Relaxed structures from a DFT study of these cases:
- an O vacancy with 2 N in place of 2 O beside it near the interface of amorphous Al2O3 on amorphous InGaZnO4
- an O vacancy near the interface of amorphous Al2O3 on amorphous InGaZnO4

They can include metastable forms and reference structures, such as a clean host or a free molecule. Learned potentials proposed many of the starting structures, and made any amorphous part.

A periodic cell (Al52Ga20In20N2O155Zn20, charge +3, net moment 1 μB), relaxed in r2SCAN:
269
Lattice="11 0 0 0 11 0 0 0 25.6374" pbc="T T T"
O 7.562 9.493 0.23
O 0.274 9.929 0.249
Ga 8.294 3.772 0.309
In 2.589 3.941 0.519
Zn 6.932 0.267 0.676
Zn 3.543 0.537 0.676
O 5.696 7.199 0.652
In 9.405 9.097 1.035
Ga 5.696 5.313 1.062
In 3.576 7.523 1.073
O 1.396 7.73 1.142
O 5.846 3.237 1.179
O 8.999 5.313 1.165
In 10.971 6.153 1.176
O 3.845 5.385 1.362
O 9.087 2.647 1.575
Zn 10.986 2.91 1.639
O 3.33 9.838 1.631
O 3.137 2.195 1.711
O 0.439 0.989 1.754
Zn 1.457 9.648 1.84
O 0.962 4.459 2.221
O 5.798 0.293 2.354
O 9.686 7.571 2.538
O 8.796 10.614 2.454
Ga 5.672 2.118 2.561
O 6.411 5.56 2.857
Zn 8.482 5.87 2.977
Ga 10.368 0.318 3.067
O 4.304 7.722 3.08
Zn 8.736 2.888 3.418
Ga 2.8 2.018 3.498
O 0.418 9.761 3.522
In 4.287 9.9 3.504
O 7.071 2.111 3.822
O 1.058 6.72 3.756
Zn 4.969 4.716 3.911
O 4.554 2.713 3.962
Ga 1.408 4.885 3.988
Ga 10.757 8.014 3.984
In 7.384 10.942 4.104
In 6.089 7.355 4.196
O 2.963 0.389 4.293
Zn 2.887 7.148 4.252
O 9.416 4.415 4.355
O 6.06 9.402 4.447
O 10.05 1.488 4.455
O 1.635 3.01 4.494
O 3.233 5.217 4.62
O 8.025 6.886 4.868
Zn 1.631 10.165 5.045
O 2.989 8.819 5.177
Zn 10.815 3.209 5.422
Ga 5.776 2.434 5.468
O 6.232 4.252 5.484
O 8.771 10.073 5.464
O 10.706 8.192 5.803
O 0.845 4.91 5.943
O 6.585 0.89 5.957
In 8.267 5.047 5.955
O 5.254 6.9 6.082
In 9.843 0.557 6.413
In 2.757 4.053 6.424
In 8.678 8.245 6.541
Zn 0.331 6.566 6.723
O 4.292 2.521 6.755
O 0.901 10.785 6.768
In 3.905 8.184 6.953
Zn 2.768 0.838 7.129
O 9.875 2.624 7.071
Zn 5.638 5.289 7.114
O 9.419 6.302 7.308
O 4.187 10.335 7.35
O 1.805 2.542 7.516
O 1.769 7.658 7.647
In 6.43 10.732 7.638
O 7.38 4.492 7.84
O 7.078 8.736 7.809
O 3.839 5.196 7.886
Ga 0.847 9.264 7.861
O 8.51 0.437 8.066
In 8.131 2.566 8.461
Ga 4.472 2.378 8.617
O 10.163 9.122 8.639
O 6.184 1.76 8.723
In 0.327 3.05 8.815
Zn 8.632 5.566 8.984
O 4.24 8.174 9.078
O 3.413 0.971 9.262
Ga 3.958 10.09 9.255
O 1.986 9.707 9.357
O 9.515 3.855 9.604
Ga 4.159 5.323 9.689
Zn 2.253 7.682 9.68
In 6.414 8.064 9.734
O 10.968 1.26 9.833
O 5.792 10.264 9.818
O 5.879 5.965 9.901
In 9.44 10.891 9.879
Zn 1.655 0.427 10.145
O 4.318 3.487 10.098
O 8.355 7.116 10.084
Ga 9.95 7.987 10.171
O 0.459 6.987 10.316
O 1.627 3.881 10.389
O 8.19 1.468 10.536
Zn 6.312 1.067 10.6
O 3.126 6.316 10.912
Ga 2.969 2.89 11.285
O 9.851 9.456 11.345
Zn 6.582 5.258 11.537
In 9.362 2.824 11.561
In 0.975 5.472 11.584
O 2.13 1.331 11.747
O 3.439 9.266 11.848
O 5.925 8.359 11.892
Ga 4.301 7.385 12.084
O 5.285 1.182 12.168
O 7.721 3.973 12.311
Zn 5.065 10.26 12.374
O 10.55 4.208 12.452
O 5.34 5.927 12.816
O 10.042 1.218 12.898
O 3.705 3.4 12.907
Ga 0.924 1.189 13.101
Ga 9.865 8.987 13.172
O 8.491 7.813 13.303
O 0.614 8.2 13.323
Ga 2.324 9.119 13.321
Ga 5.11 2.329 13.567
Zn 3.706 5.172 13.603
O 3.203 7.291 13.589
Ga 6.803 8.32 13.615
O 1.202 5.455 13.747
O 6.313 10.094 13.928
Al 7.882 4.224 14.028
O 1.51 10.707 13.961
Al 0.092 4.041 14.161
O 1.002 2.546 14.286
N 6.291 3.486 14.646
Al 0.83 6.978 14.603
O 9.648 9.961 14.735
O 9.363 3.574 14.784
O 7.603 5.762 14.826
In 9.438 1.022 14.928
O 3.22 9.281 15.058
O 4.907 1.271 15.164
O 5.785 7.645 15.173
Al 3.678 7.572 15.423
Al 6.081 10.938 15.449
O 4.122 5.737 15.477
Al 5.9 5.833 15.524
O 10.348 7.233 15.529
Al 2.071 10.458 15.705
O 2.971 3.477 15.823
N 5.895 3.792 15.945
Al 8.772 6.557 15.911
O 2.003 6.864 15.871
O 7.668 0.561 16.028
O 0.542 4.299 16.028
Al 1.367 2.554 16.091
Al 2.425 5.122 16.169
Al 9.978 8.941 16.195
O 2.29 1.073 16.308
Al 4.391 2.577 16.31
O 8.28 8.212 16.397
O 0.623 9.642 16.394
O 10.573 1.892 16.506
Al 9.782 3.575 16.705
O 5.591 9.779 16.7
Al 6.558 8.228 16.851
O 8.936 5.176 17.018
O 6.558 6.241 17.239
O 8.06 2.864 17.272
O 3.988 7.725 17.315
Al 7.278 4.44 17.432
Al 7.818 1.188 17.72
O 2.813 10.218 17.668
Al 4.293 9.367 17.843
O 4.304 2.014 17.94
O 2.492 5.236 17.916
O 1.518 2.632 18.059
Al 1.081 9.598 18.109
Al 2.627 1.101 18.186
Al 2.763 6.917 18.363
O 10.19 9.096 18.43
O 10.275 3.528 18.505
O 6.451 0.514 18.607
O 9.294 0.783 18.638
Al 10.858 1.804 18.645
O 1.393 7.967 18.618
O 6.68 8.444 18.636
Al 1.133 4.329 18.714
O 0.895 0.236 18.806
O 0.075 5.756 18.864
Al 7.17 6.744 19.099
O 7.441 4.77 19.2
Al 9.416 5.056 19.233
O 8.912 6.847 19.281
Al 10.681 7.442 19.259
Al 5.133 1.529 19.481
O 4.56 9.367 19.632
Al 9.472 10.291 19.585
Al 6.375 9.949 19.786
O 3.354 0.919 19.887
O 3.471 6.742 19.969
O 5.947 6.378 20.336
O 0.426 1.935 20.431
O 6.014 2.816 20.448
O 1.845 4.263 20.388
O 7.999 10.138 20.455
Al 0.964 0.218 20.711
Al 6.135 4.626 20.795
Al 4.848 7.761 20.754
O 2.062 9.783 20.82
O 5.587 0.364 20.869
O 9.746 4.731 20.945
Al 3.761 10.485 20.95
O 0.084 7.493 20.989
O 10.437 10.374 21.026
Al 2.942 5.488 21.089
O 6.212 8.778 21.429
Al 1.266 2.999 21.507
O 4.369 4.569 21.639
Al 6.609 1.671 21.829
Al 0.041 5.806 21.821
Al 1.653 8.195 21.763
O 3.61 8.279 22.001
Al 7.598 9.623 22.112
O 1.809 6.31 22.165
O 8.273 2.358 22.266
O 7.183 4.864 22.296
Al 8.873 4.21 22.41
O 0.985 0.492 22.513
O 2.671 2.472 22.517
O 0.398 3.986 22.65
Al 10.595 10.256 22.846
O 3.865 10.954 22.75
Al 4.132 3.373 22.929
O 6.99 0.106 22.99
O 9.064 9.095 22.974
O 5.602 2.401 23.129
O 9.773 5.954 23.097
Al 2.458 0.859 23.304
O 0.764 8.886 23.264
O 5.021 6.456 23.585
Al 4.138 7.928 23.631
Al 6.577 5.779 23.702
Al 5.35 10.846 23.736
Al 9.274 7.482 23.762
Al 8.709 1.736 23.886
O 10.006 0.545 24.187
O 9.313 3.56 24.236
O 7.576 7.186 24.192
O 5.356 9.139 24.241
Al 0.102 3.95 24.354
O 4.061 3.486 24.7
O 2.825 8.067 24.77
O 2.145 0.541 24.967
Al 5.711 2.643 25.023
Al 1.042 8.414 25.006
O 6.706 4.636 25.106
O 5.189 0.817 25.234
O 7.492 1.962 25.18
O 1.008 5.154 25.243
O 10.271 7.674 25.227
Al 6.55 8.24 25.197
O 0.601 2.59 25.362
Al 0.442 0.756 25.505

A periodic cell (Al52Ga20In20N2O155Zn20, charge +4), relaxed in r2SCAN:
269
Lattice="11 0 0 0 11 0 0 0 25.6374" pbc="T T T"
O 0.283 9.919 0.238
Ga 8.293 3.747 0.295
O 7.556 9.477 0.252
In 2.58 3.912 0.505
Zn 6.931 0.263 0.626
O 5.681 7.173 0.628
Zn 3.545 0.557 0.662
Ga 5.711 5.292 1.032
In 3.559 7.455 1.045
In 9.415 9.097 1.016
O 1.403 7.715 1.134
O 5.894 3.226 1.176
O 8.998 5.285 1.157
In 10.966 6.14 1.161
O 3.86 5.328 1.384
O 9.069 2.619 1.58
Zn 10.973 2.902 1.633
O 3.327 9.86 1.612
O 3.109 2.181 1.724
O 0.438 0.984 1.752
Zn 1.459 9.634 1.823
O 0.951 4.445 2.239
O 5.856 0.309 2.348
O 9.702 7.56 2.503
O 8.845 10.564 2.502
Ga 5.757 2.123 2.569
O 6.42 5.541 2.832
Zn 8.495 5.862 2.963
O 4.277 7.677 3.05
Ga 10.402 0.313 3.087
Zn 8.774 2.877 3.421
In 4.324 9.835 3.413
Ga 2.838 2.06 3.514
O 0.479 9.771 3.538
Zn 4.914 4.75 3.832
O 1.069 6.73 3.752
O 7.12 2.091 3.914
O 4.599 2.756 3.908
Ga 10.763 8.017 3.943
Ga 1.409 4.894 3.993
In 7.373 10.906 4.065
In 6.098 7.303 4.159
Zn 2.87 7.187 4.263
O 6.091 9.336 4.318
O 3.088 0.408 4.368
O 9.43 4.413 4.354
O 10.07 1.496 4.47
O 1.673 3.005 4.552
O 3.228 5.249 4.63
O 8.05 6.89 4.838
Zn 1.625 10.147 5.13
O 3.043 8.85 5.207
Ga 5.832 2.519 5.43
Zn 10.807 3.231 5.418
O 6.271 4.301 5.47
O 8.609 10.184 5.598
O 10.644 8.2 5.745
O 6.069 0.732 5.834
O 0.832 4.933 5.931
In 8.31 5.086 5.956
Zn 4.007 0.552 6.096
O 5.319 6.924 6.066
In 9.863 0.599 6.446
In 2.741 4.124 6.455
In 8.662 8.266 6.522
O 4.22 2.525 6.621
Zn 0.324 6.612 6.704
O 0.772 10.761 6.74
In 3.882 8.044 7.007
O 9.969 2.68 7.133
Zn 5.67 5.312 7.102
O 9.436 6.329 7.322
O 4.343 10.172 7.369
O 1.728 7.692 7.655
In 6.49 10.732 7.674
O 7.399 4.553 7.84
O 3.868 5.395 7.842
O 7.127 8.73 7.85
Ga 0.848 9.341 7.908
O 8.438 0.576 8.039
O 2.142 2.977 8.079
Ga 4.055 2.357 8.548
In 8.005 2.636 8.53
O 5.979 1.873 8.631
O 10.122 9.204 8.636
In 0.295 3.127 8.891
Zn 8.634 5.627 8.995
O 4.238 8.156 9.137
Ga 3.975 10.078 9.254
O 1.976 9.689 9.391
O 3.493 0.867 9.459
O 9.453 3.902 9.704
Ga 4.134 5.354 9.668
Zn 2.232 7.699 9.721
O 10.944 1.286 9.816
In 6.423 8.067 9.756
O 5.837 10.271 9.832
In 9.38 10.963 9.871
O 5.867 5.929 9.977
Zn 1.665 0.476 10.086
O 4.085 3.529 10.068
O 8.361 7.152 10.108
Ga 9.92 8.078 10.154
O 0.412 7.039 10.334
Zn 6.11 1.197 10.489
O 8.084 1.52 10.507
O 1.235 3.857 10.824
O 3.136 6.332 10.949
Ga 2.821 2.973 11.345
O 9.922 9.545 11.332
Zn 6.491 5.108 11.546
In 9.326 2.82 11.568
In 0.732 5.625 11.731
O 2.119 1.329 11.754
O 5.928 8.317 11.881
O 3.459 9.286 11.906
Ga 4.299 7.434 12.063
O 5.299 1.279 12.184
O 7.558 3.826 12.429
Zn 5.055 10.358 12.357
O 10.073 4.559 12.809
O 10.055 1.309 12.868
O 3.651 3.49 12.905
O 5.399 5.873 12.943
Ga 0.935 1.179 13.103
Ga 9.924 9.011 13.134
O 8.544 7.847 13.156
O 0.628 8.123 13.385
Ga 2.317 9.102 13.353
Zn 3.43 5.248 13.547
Ga 6.898 8.422 13.539
Ga 5.07 2.443 13.562
O 3.239 7.267 13.577
Al 8.487 4.51 13.744
O 1.195 5.418 13.786
O 6.388 10.159 13.839
O 1.495 10.695 13.987
O 1.009 2.551 14.287
Al 0.092 4.031 14.315
Al 5.928 5.828 14.677
O 7.773 5.768 14.717
Al 0.788 6.93 14.737
O 9.678 10.001 14.67
In 9.417 1.064 14.921
O 9.33 3.414 14.876
N 5.89 3.819 14.905
O 5.862 7.642 15.029
O 4.938 1.206 15.051
O 3.207 9.244 15.068
O 4.247 5.737 15.415
Al 3.749 7.556 15.419
Al 6.129 10.909 15.399
O 10.294 7.197 15.621
Al 2.089 10.446 15.736
O 2.998 3.458 15.845
O 2.082 6.787 15.875
O 7.678 0.545 16.027
Al 1.358 2.554 16.135
N 5.813 3.543 16.121
O 0.477 4.237 16.092
Al 8.644 6.562 16.113
Al 9.956 8.959 16.13
Al 2.719 5.127 16.235
O 2.438 1.108 16.262
Al 4.163 2.212 16.3
O 8.265 8.32 16.347
O 0.609 9.649 16.393
O 10.604 1.816 16.54
O 5.576 9.744 16.62
Al 9.746 3.501 16.755
Al 6.542 8.176 16.811
O 8.948 5.096 17.061
O 6.821 6.331 17.204
O 7.992 2.841 17.293
O 4.043 7.704 17.309
Al 7.224 4.458 17.443
O 2.808 10.198 17.649
Al 7.791 1.155 17.736
Al 4.322 9.367 17.834
O 4.255 1.863 17.987
O 2.571 5.216 17.958
O 1.533 2.597 18.066
Al 1.054 9.563 18.118
Al 2.603 1.044 18.295
Al 2.805 6.915 18.384
O 10.264 3.472 18.532
O 10.223 9.082 18.483
O 6.428 0.465 18.612
O 9.28 0.754 18.648
O 1.411 7.929 18.581
O 6.669 8.468 18.613
Al 10.845 1.767 18.663
Al 1.15 4.31 18.696
O 0.908 0.217 18.803
O 0.087 5.72 18.833
Al 7.191 6.768 19.068
O 7.418 4.753 19.213
Al 9.415 5.027 19.203
O 8.934 6.83 19.241
Al 10.697 7.408 19.242
Al 5.118 1.474 19.524
O 4.552 9.352 19.629
Al 9.469 10.268 19.605
Al 6.376 9.929 19.789
O 3.308 0.864 19.987
O 3.474 6.748 19.999
O 5.956 6.379 20.3
O 0.439 1.909 20.437
O 6.003 2.788 20.443
O 1.846 4.252 20.383
O 7.998 10.117 20.467
Al 0.977 0.197 20.727
Al 6.156 4.617 20.753
Al 4.869 7.745 20.758
O 2.022 9.726 20.802
O 5.598 0.333 20.894
O 9.744 4.728 20.929
O 0.09 7.454 20.973
Al 3.733 10.384 21.001
O 10.431 10.382 21.044
Al 2.949 5.469 21.092
O 6.221 8.758 21.439
Al 1.272 2.987 21.502
O 4.381 4.556 21.628
Al 6.615 1.659 21.822
Al 0.045 5.78 21.812
Al 1.637 8.166 21.756
O 3.629 8.34 21.988
Al 7.601 9.612 22.122
O 1.824 6.301 22.17
O 8.278 2.35 22.251
O 7.185 4.857 22.274
Al 8.872 4.2 22.391
O 1.003 0.463 22.524
O 2.671 2.475 22.528
O 0.399 3.977 22.641
O 3.862 10.94 22.774
Al 4.143 3.365 22.919
Al 10.598 10.242 22.852
O 7.011 0.101 23.007
O 9.067 9.081 22.984
O 5.606 2.383 23.126
O 9.783 5.934 23.096
Al 2.466 0.864 23.31
O 0.76 8.86 23.258
O 5.024 6.473 23.539
Al 4.147 7.949 23.617
Al 6.574 5.776 23.672
Al 5.359 10.85 23.732
Al 9.279 7.463 23.757
Al 8.712 1.719 23.865
O 10.012 0.537 24.188
O 9.312 3.547 24.229
O 7.58 7.17 24.194
O 5.367 9.144 24.247
Al 0.097 3.95 24.343
O 4.072 3.48 24.699
O 2.831 8.052 24.759
O 2.144 0.555 24.972
Al 5.725 2.645 25.008
Al 1.045 8.398 24.993
O 6.696 4.619 25.075
O 5.196 0.819 25.235
O 7.502 1.952 25.166
O 1.016 5.145 25.242
O 10.276 7.659 25.224
Al 6.553 8.227 25.193
O 0.597 2.595 25.365
Al 0.441 0.754 25.501

A periodic cell (Al52Ga20In20N2O155Zn20, charge +2), relaxed in r2SCAN:
269
Lattice="11 0 0 0 11 0 0 0 25.6374" pbc="T T T"
O 7.566 9.486 0.226
O 0.283 9.923 0.247
Ga 8.304 3.767 0.305
In 2.591 3.94 0.507
Zn 6.937 0.261 0.672
Zn 3.548 0.537 0.676
O 5.714 7.196 0.673
In 9.41 9.094 1.033
Ga 5.701 5.306 1.067
In 3.584 7.516 1.069
O 1.401 7.723 1.142
O 5.843 3.23 1.18
O 9 5.311 1.165
In 10.972 6.148 1.173
O 3.848 5.381 1.35
O 9.093 2.645 1.575
Zn 10.992 2.905 1.632
O 3.342 9.825 1.614
O 0.438 0.984 1.747
O 3.129 2.197 1.697
Zn 1.467 9.643 1.839
O 0.963 4.459 2.212
O 5.809 0.293 2.353
O 9.684 7.567 2.537
O 8.799 10.61 2.451
Ga 5.693 2.117 2.571
O 6.408 5.544 2.864
Zn 8.483 5.861 2.983
Ga 10.373 0.311 3.065
O 4.297 7.708 3.083
Zn 8.753 2.877 3.423
Ga 2.799 2.016 3.484
O 0.422 9.754 3.518
In 4.289 9.888 3.493
O 7.083 2.111 3.834
O 1.055 6.714 3.753
Zn 4.967 4.707 3.927
O 4.553 2.699 3.959
Ga 1.403 4.876 3.984
Ga 10.757 8.011 3.982
In 7.381 10.937 4.103
O 2.947 0.369 4.234
In 6.078 7.339 4.209
O 9.417 4.417 4.349
Zn 2.882 7.139 4.261
O 6.062 9.387 4.429
O 10.055 1.48 4.453
O 1.627 3.002 4.473
O 3.226 5.207 4.62
O 8.013 6.873 4.876
Zn 1.636 10.174 5.049
O 2.985 8.817 5.173
Zn 10.833 3.189 5.445
Ga 5.75 2.43 5.488
O 6.207 4.247 5.501
O 8.767 10.07 5.46
O 10.692 8.178 5.8
O 6.532 0.862 5.94
O 0.841 4.902 5.93
In 8.257 5.023 5.95
O 5.232 6.899 6.095
In 9.829 0.557 6.419
In 2.751 4.053 6.439
In 8.67 8.242 6.548
Zn 0.313 6.547 6.717
O 4.269 2.515 6.768
O 0.869 10.759 6.762
In 3.88 8.189 6.964
O 9.84 2.621 7.059
Zn 2.709 0.824 7.204
Zn 5.643 5.309 7.163
O 9.408 6.291 7.306
O 4.136 10.335 7.374
O 1.736 2.53 7.463
O 1.742 7.64 7.634
In 6.39 10.727 7.638
O 7.386 4.47 7.827
O 7.065 8.729 7.804
O 3.824 5.181 7.895
Ga 0.795 9.236 7.854
O 8.479 0.418 8.057
In 8.127 2.551 8.467
Ga 4.468 2.374 8.626
O 10.108 9.056 8.63
O 6.176 1.755 8.716
In 0.327 3.037 8.851
Zn 8.643 5.542 8.967
O 4.208 8.179 9.082
O 3.383 0.976 9.278
O 1.935 9.681 9.338
Ga 3.918 10.079 9.302
O 9.5 3.832 9.609
O 10.965 1.182 9.719
Ga 4.17 5.312 9.705
Zn 2.2 7.652 9.657
In 6.375 8.085 9.72
O 5.896 5.978 9.762
O 5.78 10.276 9.774
In 9.407 10.868 9.866
O 4.34 3.478 10.105
O 8.312 7.041 10.149
Zn 1.623 0.367 10.182
Ga 9.912 7.945 10.201
O 1.675 3.907 10.326
O 0.421 6.946 10.329
O 8.177 1.465 10.53
Zn 6.295 1.055 10.597
O 3.101 6.325 10.873
Ga 2.962 2.883 11.271
O 9.817 9.444 11.326
Zn 6.831 5.491 11.412
In 9.289 2.828 11.603
In 1.023 5.453 11.614
O 2.058 1.357 11.721
O 3.4 9.374 11.765
O 5.889 8.435 11.87
Ga 4.254 7.414 12.038
O 5.346 1.158 12.207
O 7.772 4.116 12.326
O 10.685 4.034 12.384
Zn 5.051 10.259 12.415
O 5.413 6.031 12.577
O 10.003 1.198 12.906
O 3.697 3.303 12.9
Ga 0.887 1.22 13.102
O 8.447 7.83 13.248
Ga 9.826 9.005 13.172
O 0.577 8.258 13.337
Ga 2.32 9.157 13.291
O 3.189 7.42 13.527
Ga 5.13 2.276 13.626
Ga 6.759 8.296 13.63
Zn 4.375 4.894 13.658
O 1.009 5.526 13.745
O 1.501 10.736 13.945
O 6.289 10.079 13.972
Al 7.784 4.267 14.077
Al 0.056 4.039 14.151
O 0.987 2.551 14.305
N 6.087 3.72 14.576
Al 0.77 7.029 14.614
O 9.624 9.975 14.732
O 9.32 3.592 14.774
In 9.434 1.038 14.945
O 7.603 5.807 14.903
O 3.229 9.331 15.062
O 4.969 1.309 15.244
O 5.769 7.637 15.192
Al 3.674 7.599 15.349
O 4.103 5.784 15.387
Al 6.089 10.934 15.489
O 10.316 7.259 15.581
Al 5.884 5.808 15.679
Al 2.048 10.472 15.685
O 3.006 3.479 15.824
O 1.997 6.895 15.828
O 0.543 4.29 16.029
Al 8.748 6.572 16.009
O 7.687 0.531 16.057
Al 1.401 2.564 16.088
N 5.896 3.936 16.141
Al 2.446 5.145 16.087
Al 9.956 8.968 16.195
O 2.278 1.063 16.313
Al 4.492 2.691 16.364
O 8.271 8.259 16.424
O 0.605 9.662 16.394
O 10.593 1.886 16.512
Al 9.811 3.57 16.708
O 5.59 9.787 16.738
Al 6.555 8.245 16.881
O 8.941 5.156 17.077
O 8.152 2.818 17.293
O 6.604 6.338 17.305
O 3.988 7.723 17.294
Al 7.288 4.34 17.444
Al 7.848 1.163 17.737
O 2.808 10.221 17.69
Al 4.276 9.359 17.844
O 2.492 5.246 17.854
O 4.31 2.02 17.954
O 1.54 2.628 18.06
Al 1.081 9.605 18.104
Al 2.646 1.103 18.169
Al 2.761 6.915 18.328
O 10.319 3.53 18.512
O 10.197 9.097 18.453
O 6.469 0.527 18.629
Al 10.88 1.799 18.641
O 1.4 7.972 18.612
O 9.317 0.77 18.661
Al 1.151 4.333 18.678
O 6.702 8.479 18.674
O 0.899 0.231 18.821
O 0.095 5.763 18.869
Al 7.176 6.754 19.089
O 7.428 4.744 19.207
Al 9.428 5.053 19.203
O 8.92 6.84 19.274
Al 10.689 7.445 19.255
Al 5.136 1.533 19.484
O 4.562 9.368 19.638
Al 9.482 10.284 19.606
Al 6.385 9.959 19.791
O 3.357 0.922 19.893
O 3.482 6.738 19.937
O 5.964 6.388 20.343
O 0.436 1.93 20.44
O 1.868 4.26 20.361
O 6.014 2.813 20.46
O 8.006 10.153 20.48
Al 0.974 0.215 20.714
Al 4.855 7.766 20.737
Al 6.158 4.629 20.775
O 2.076 9.78 20.838
O 5.588 0.366 20.88
O 9.744 4.734 20.931
Al 3.769 10.493 20.945
O 0.083 7.5 20.988
O 10.449 10.366 21.043
Al 2.954 5.491 21.063
Al 1.286 3.008 21.486
O 6.208 8.785 21.451
O 4.379 4.58 21.636
Al 6.61 1.67 21.829
Al 0.04 5.805 21.799
Al 1.66 8.187 21.759
O 3.615 8.241 22.001
O 1.81 6.299 22.142
Al 7.6 9.622 22.124
O 8.279 2.351 22.263
O 7.192 4.859 22.295
Al 8.882 4.203 22.396
O 0.993 0.483 22.525
O 2.682 2.473 22.511
O 0.403 3.981 22.634
O 3.87 10.944 22.755
Al 4.143 3.379 22.92
Al 10.606 10.248 22.852
O 6.995 0.106 23.005
O 9.068 9.09 22.984
O 5.61 2.404 23.132
O 9.785 5.949 23.091
Al 2.467 0.861 23.303
O 0.769 8.872 23.268
O 5.03 6.442 23.628
Al 4.145 7.912 23.63
Al 6.589 5.766 23.704
Al 5.353 10.833 23.738
Al 9.283 7.474 23.759
Al 8.71 1.728 23.883
O 10.008 0.54 24.192
O 9.318 3.556 24.23
O 7.587 7.174 24.196
O 5.358 9.128 24.248
Al 0.108 3.948 24.338
O 4.066 3.483 24.694
O 2.83 8.054 24.768
O 2.152 0.543 24.967
Al 5.714 2.639 25.022
Al 1.049 8.405 25.006
O 6.715 4.626 25.111
O 5.195 0.811 25.233
O 7.498 1.958 25.182
O 1.008 5.153 25.233
O 10.275 7.667 25.229
Al 6.555 8.226 25.198
O 0.604 2.59 25.353
Al 0.448 0.753 25.499
